Relaxed structures: arsenene on Bi2Te2Se

In the stack, the two sheets are strained by up to about 3% to share a cell.

The stack (As26Bi18Se9Te18), relaxed in r2SCAN+rVV10:
71
Lattice="12.8568 0 0 -6.4284 11.1343 0 0 0 26.2618" pbc="T T F"
Te 0.001 0 6.998
Te 4.287 0.001 6.999
Te 2.141 3.712 7
Te 6.428 3.711 7
Te 10.713 3.71 7
Te -4.284 7.424 6.999
Te 0 7.423 6.997
Te 4.286 7.423 6.999
Te 2.144 11.132 6.999
Bi 0.001 2.475 8.76
Bi 4.288 2.472 8.762
Bi 8.572 2.476 8.762
Bi -2.142 6.188 8.761
Bi 2.143 6.186 8.761
Bi 6.428 6.185 8.763
Bi -4.287 9.895 8.76
Bi 0.001 9.896 8.761
Bi 4.284 9.897 8.76
Se 2.141 1.238 10.632
Se 6.419 1.235 10.622
Se 10.711 1.236 10.63
Se 0.003 4.949 10.628
Se 8.575 4.943 10.615
Se 4.286 4.958 10.618
Se -2.14 8.654 10.627
Se 2.144 8.664 10.627
Se 6.434 8.66 10.624
Bi 8.568 -0.001 12.488
Bi -2.145 3.719 12.481
Bi 2.148 3.714 12.479
Bi 6.43 3.712 12.484
Bi 0.001 7.425 12.493
Bi 4.282 7.42 12.488
Bi 8.57 7.42 12.485
Bi -2.137 11.13 12.486
Bi 6.425 11.13 12.475
Te 0.006 2.481 14.235
Te -4.289 9.881 14.247
Te 4.297 2.468 14.252
Te 8.566 2.485 14.256
Te -2.138 6.19 14.261
Te 2.152 6.19 14.261
Te 6.425 6.182 14.261
Te -0.001 9.893 14.267
Te 4.271 9.9 14.251
As 6.733 3.88 17.847
As 5.74 0.466 17.858
As 9.231 1.297 17.886
As 3.251 3.031 17.901
As -2.657 4.715 17.876
As 0.786 5.577 17.876
As 4.265 6.453 17.853
As 7.738 7.322 17.858
As -1.672 8.171 17.852
As 1.804 9.019 17.85
As 5.283 9.886 17.914
As -4.147 10.761 17.924
As -0.188 2.154 17.954
As 7.234 1.883 19.232
As 4.763 4.462 19.239
As 8.213 5.311 19.228
As -1.19 6.173 19.242
As 2.281 7.018 19.231
As 5.758 7.86 19.25
As -0.178 9.595 19.224
As 0.315 0.162 19.335
As 3.79 1.044 19.28
As 10.675 2.737 19.295
As 1.29 3.612 19.302
As -3.635 8.735 19.254
As 3.276 10.429 19.263
